Relaxed structures: P2/c InNbO4(010) on C2/c Ta2O5(110)

3 cells of InNbO4(010) on 2 of Ta2O5(110), with [101] along [1-10]; the film is strained by +0.8% and −2.8% in the plane and +1.2% along its normal. The learned potential PET-MAD placed the film on the substrate, for up to three pairs of terminations. DFT then relaxed up to 6 Å on each side of the interface, with the rest of the substrate held and the rest of the film rigid, and the same atoms of each slab alone.

The interface (24 In, 24 Nb, 176 O and 32 Ta atoms), relaxed in r2SCAN+rVV10:
256
Lattice="-1.585 6.6548 0 -11.0218 0 0 0 0 53.76" pbc="T T F"
O -9.957 6.513 6.592
O -4.446 6.513 6.592
O -8.931 3.45 6.725
O -3.42 3.45 6.725
Ta -8.878 1.623 7.239
Ta -3.367 1.623 7.239
O -11.392 3.926 7.646
O -5.881 3.926 7.646
O -10.588 1.407 7.745
O -5.077 1.407 7.745
Ta -9.732 5.003 7.835
Ta -4.222 5.003 7.835
O -7.684 1.763 8.602
O -2.173 1.763 8.602
O -8.17 5.627 8.682
O -2.66 5.627 8.682
Ta -11.549 2.69 9.068
Ta -6.038 2.69 9.068
O -10.886 5.959 9.159
O -5.375 5.959 9.159
O -9.727 3.523 9.495
O -4.217 3.523 9.495
O -7.01 3.858 10.228
O -1.5 3.858 10.228
Ta -12.444 6.007 10.203
Ta -6.933 6.007 10.203
O -11.137 1.186 10.306
O -5.626 1.186 10.306
O -8.46 1.565 11.226
O -2.949 1.565 11.226
Ta -8.825 3.437 11.272
Ta -3.314 3.437 11.272
O -8.717 5.546 11.325
O -3.206 5.546 11.325
O -11.486 5.787 12.005
O -5.976 5.787 12.005
O -10.363 3.413 12.265
O -4.852 3.413 12.265
Ta -8.113 0.199 12.49
Ta -2.603 0.199 12.49
O -7.607 3.611 12.774
O -2.096 3.611 12.774
O -6.585 0.906 13.243
O -1.074 0.906 13.243
Ta -11.589 4.319 13.526
Ta -6.078 4.319 13.526
O -9.34 1.105 13.752
O -3.829 1.105 13.752
O -9.801 5.385 14.011
O -4.29 5.385 14.011
O -7.046 5.638 14.659
O -1.535 5.638 14.659
Ta -10.869 1.094 14.784
Ta -5.358 1.094 14.784
O -11.229 2.971 14.833
O -5.718 2.971 14.833
O -8.474 3.305 15.69
O -2.963 3.305 15.69
Ta -8.834 5.182 15.739
Ta -3.323 5.182 15.739
O -7.146 0.638 15.864
O -1.635 0.638 15.864
O -9.902 0.891 16.512
O -4.391 0.891 16.512
O -10.363 5.171 16.772
O -4.852 5.171 16.772
Ta -8.113 1.957 16.997
Ta -2.603 1.957 16.997
O -7.607 5.37 17.28
O -2.096 5.37 17.28
O -6.585 2.665 17.75
O -1.074 2.665 17.75
Ta -11.589 6.077 18.033
Ta -6.078 6.077 18.033
O -9.34 2.863 18.258
O -3.829 2.863 18.258
O -8.216 0.489 18.518
O -2.705 0.489 18.518
O -10.956 0.742 19.192
O -5.484 0.731 19.172
Ta -5.367 2.835 19.265
Ta -10.887 2.872 19.255
O -11.227 4.739 19.336
O -5.737 4.713 19.316
Ta -1.685 0.236 20.242
O -8.529 5.09 20.221
O -2.997 5.064 20.192
Ta -7.286 0.296 20.325
O -7.18 2.414 20.348
O -1.624 2.421 20.319
O -4.444 2.651 20.987
O -9.944 2.763 21.048
O -3.266 0.185 21.236
O -8.831 0.343 21.38
Ta -2.681 3.564 21.494
Ta -8.092 3.695 21.504
O -5.989 0.509 21.798
O -0.52 0.632 21.859
O -6.507 4.452 22.129
O -1.113 4.584 22.074
Ta -4.354 1.039 22.578
Ta -10.068 1.483 22.623
O -2.777 2.208 22.803
O -3.8 4.613 22.778
O -9.147 4.863 22.765
O -8.241 2.378 22.995
Ta -10.865 4.948 23.344
Ta -5.383 4.322 23.642
O -5.385 2.352 23.756
O -10.754 3 23.757
O -9.427 0.192 23.938
O -5.653 6.318 23.928
In -7.227 1.767 24.975
O -7.046 3.907 25.032
O -0.49 1.032 25.168
O -11.699 4.961 25.192
O -8.525 6.359 25.154
O -3.047 1.792 25.323
O -4.352 4.399 25.389
In -11.462 2.984 25.918
In -4.458 6.499 25.89
Nb -10.304 0.043 26.125
Nb -7.976 5.04 26.283
O -8.853 1.304 26.43
Nb -3.943 2.867 26.483
O -9.579 3.941 26.57
O -5.558 1.893 26.764
O -6.234 5.871 26.831
O -2.714 6.124 26.907
O -2.087 3.453 27.075
O -10.946 1.842 27.788
O -7.519 3.601 27.921
O -11.625 5.751 27.939
O -3.358 1.293 27.967
O -8.394 6.217 27.977
O -4.174 4.083 28.155
Nb -9.185 2.686 28.289
Nb -5.116 0.488 28.408
Nb -2.407 4.93 28.479
In -1.608 1.625 29.171
In -5.914 3.852 29.28
In -10.024 5.989 29.284
O -8.549 1.429 29.516
O -9.898 3.886 29.53
O -5.792 1.762 29.619
O -1.667 3.674 29.695
O -5.999 5.935 29.663
O -3.101 6.215 29.668
O -3.048 1.461 30.988
O -11.246 1.733 30.988
O -7.25 3.679 30.988
O -4.426 3.951 30.988
O -11.452 5.897 30.988
O -8.629 6.17 30.988
In -7.145 1.597 31.363
In -11.348 3.815 31.363
In -4.528 6.033 31.363
Nb -10.556 0.488 32.212
Nb -3.737 2.706 32.212
Nb -7.939 4.924 32.212
O -8.831 1.367 32.634
O -5.462 1.825 32.633
O -2.011 3.585 32.634
O -9.664 4.043 32.633
O -6.214 5.803 32.634
O -2.844 6.261 32.633
O -3.32 1.366 33.825
O -10.973 1.823 33.826
O -7.523 3.585 33.825
O -4.154 4.041 33.826
O -11.725 5.803 33.825
O -8.356 6.26 33.826
Nb -5.045 0.487 34.246
Nb -9.248 2.705 34.246
Nb -2.428 4.923 34.246
In -1.636 1.597 35.096
In -5.839 3.815 35.096
In -10.041 6.033 35.096
O -8.557 1.461 35.47
O -5.734 1.733 35.47
O -1.737 3.679 35.47
O -9.937 3.951 35.47
O -5.94 5.898 35.47
O -3.117 6.169 35.47
O -3.048 1.461 36.839
O -11.246 1.733 36.84
O -7.25 3.679 36.839
O -4.426 3.951 36.84
O -11.452 5.897 36.839
O -8.629 6.17 36.84
In -7.145 1.597 37.214
In -11.348 3.815 37.214
In -4.528 6.033 37.214
Nb -10.556 0.488 38.063
Nb -3.737 2.706 38.063
Nb -7.939 4.924 38.063
O -8.831 1.367 38.486
O -5.462 1.825 38.484
O -2.011 3.585 38.486
O -9.664 4.043 38.484
O -6.214 5.803 38.486
O -2.844 6.261 38.484
O -3.32 1.366 39.676
O -10.973 1.823 39.677
O -7.523 3.585 39.676
O -4.154 4.041 39.677
O -11.725 5.803 39.676
O -8.356 6.26 39.677
Nb -5.045 0.487 40.097
Nb -9.248 2.705 40.097
Nb -2.428 4.923 40.097
In -1.636 1.597 40.948
In -5.839 3.815 40.948
In -10.041 6.033 40.948
O -8.557 1.461 41.321
O -5.734 1.733 41.321
O -1.737 3.679 41.321
O -9.937 3.951 41.321
O -5.94 5.898 41.321
O -3.117 6.169 41.321
O -3.044 1.455 42.666
O -11.25 1.738 42.666
O -7.247 3.674 42.666
O -4.431 3.956 42.666
O -11.449 5.892 42.666
O -8.633 6.174 42.666
In -7.145 1.597 43.079
In -11.348 3.815 43.079
In -4.528 6.033 43.079
Nb -10.555 0.488 43.865
Nb -3.736 2.707 43.865
Nb -7.938 4.925 43.865
O -8.835 1.34 44.335
O -5.456 1.852 44.332
O -2.016 3.558 44.335
O -9.658 4.071 44.332
O -6.218 5.776 44.335
O -2.838 6.289 44.332
O -3.343 1.31 45.482
O -10.95 1.883 45.481
O -7.546 3.529 45.482
O -4.13 4.102 45.481
O -11.748 5.747 45.482
O -8.332 6.32 45.481
Nb -5.045 0.489 46.034
Nb -9.247 2.707 46.034
Nb -2.428 4.925 46.034
In -1.635 1.599 46.556
In -5.837 3.818 46.556
In -10.04 6.036 46.556
O -8.748 1.322 47.173
O -5.547 1.876 47.17
O -1.928 3.54 47.173
O -9.75 4.094 47.17
O -6.13 5.758 47.173
O -2.93 6.312 47.17

The strained slab of P2/c InNbO4(010) alone (24 In, 24 Nb and 96 O atoms), relaxed in r2SCAN+rVV10:
144
Lattice="-1.585 6.6548 0 -11.0218 0 0 0 0 35.84" pbc="T T F"
O -3.229 1.327 6.903
O -11.06 1.869 6.904
O -7.432 3.545 6.903
O -4.241 4.088 6.904
O -11.634 5.762 6.903
O -8.443 6.306 6.904
In -7.145 1.599 7.508
In -11.347 3.816 7.509
In -4.527 6.035 7.508
Nb -10.554 0.488 8.04
Nb -3.735 2.707 8.04
Nb -7.937 4.926 8.04
O -8.846 1.306 8.597
O -5.443 1.889 8.597
O -2.027 3.524 8.597
O -9.645 4.107 8.597
O -6.229 5.743 8.597
O -2.825 6.325 8.597
O -3.323 1.339 9.733
O -10.966 1.855 9.734
O -7.525 3.557 9.733
O -4.147 4.073 9.734
O -11.727 5.776 9.734
O -8.349 6.292 9.734
Nb -5.043 0.488 10.203
Nb -9.246 2.706 10.202
Nb -2.426 4.925 10.203
In -1.634 1.598 10.994
In -5.836 3.816 10.994
In -10.038 6.034 10.994
O -8.556 1.457 11.408
O -5.733 1.738 11.407
O -1.737 3.675 11.408
O -9.935 3.957 11.407
O -5.939 5.893 11.408
O -3.115 6.175 11.407
O -3.046 1.461 12.754
O -11.244 1.734 12.754
O -7.248 3.68 12.754
O -4.424 3.952 12.754
O -11.45 5.898 12.754
O -8.627 6.17 12.754
In -7.144 1.597 13.128
In -11.346 3.816 13.128
In -4.526 6.034 13.128
Nb -10.554 0.488 13.978
Nb -3.735 2.707 13.978
Nb -7.937 4.925 13.978
O -8.829 1.367 14.4
O -5.46 1.825 14.398
O -2.01 3.586 14.4
O -9.662 4.043 14.398
O -6.212 5.804 14.4
O -2.842 6.262 14.398
O -3.319 1.367 15.59
O -10.971 1.824 15.591
O -7.521 3.585 15.59
O -4.152 4.042 15.591
O -11.723 5.804 15.59
O -8.354 6.26 15.591
Nb -5.043 0.487 16.011
Nb -9.246 2.705 16.011
Nb -2.426 4.924 16.011
In -1.635 1.597 16.862
In -5.837 3.816 16.862
In -10.039 6.034 16.862
O -8.555 1.462 17.235
O -5.733 1.734 17.235
O -1.736 3.68 17.235
O -9.935 3.952 17.235
O -5.938 5.898 17.235
O -3.115 6.17 17.235
O -3.046 1.461 18.605
O -11.244 1.734 18.605
O -7.248 3.68 18.605
O -4.424 3.952 18.605
O -11.45 5.898 18.605
O -8.627 6.17 18.605
In -7.144 1.597 18.98
In -11.346 3.816 18.98
In -4.526 6.034 18.98
Nb -10.554 0.488 19.829
Nb -3.735 2.707 19.829
Nb -7.937 4.925 19.829
O -5.46 1.825 20.25
O -9.662 4.043 20.25
O -2.842 6.262 20.25
O -8.829 1.367 20.251
O -2.01 3.586 20.251
O -6.212 5.804 20.251
O -3.319 1.367 21.442
O -10.971 1.824 21.443
O -7.521 3.585 21.442
O -4.152 4.042 21.443
O -11.723 5.804 21.442
O -8.354 6.26 21.443
Nb -5.043 0.487 21.863
Nb -9.246 2.705 21.863
Nb -2.426 4.924 21.863
In -1.635 1.597 22.713
In -5.837 3.816 22.713
In -10.039 6.034 22.713
O -8.555 1.462 23.087
O -5.733 1.734 23.087
O -1.736 3.68 23.087
O -9.935 3.952 23.087
O -5.938 5.898 23.087
O -3.115 6.17 23.087
O -3.042 1.456 24.432
O -11.248 1.738 24.431
O -7.245 3.674 24.432
O -4.429 3.957 24.431
O -11.447 5.893 24.432
O -8.631 6.175 24.431
In -7.144 1.597 24.845
In -11.346 3.816 24.845
In -4.526 6.034 24.845
Nb -10.554 0.489 25.631
Nb -3.734 2.708 25.631
Nb -7.936 4.926 25.631
O -8.834 1.34 26.101
O -5.454 1.853 26.098
O -2.014 3.559 26.101
O -9.656 4.072 26.098
O -6.216 5.777 26.101
O -2.836 6.29 26.098
O -3.342 1.311 27.248
O -10.948 1.884 27.246
O -7.544 3.53 27.248
O -4.128 4.102 27.246
O -11.746 5.748 27.248
O -8.331 6.321 27.246
Nb -5.043 0.489 27.8
Nb -9.245 2.708 27.8
Nb -2.426 4.926 27.8
In -1.633 1.6 28.322
In -5.835 3.818 28.322
In -10.038 6.037 28.322
O -8.746 1.323 28.939
O -5.546 1.876 28.936
O -1.926 3.541 28.939
O -9.748 4.095 28.936
O -6.129 5.759 28.939
O -2.928 6.313 28.936
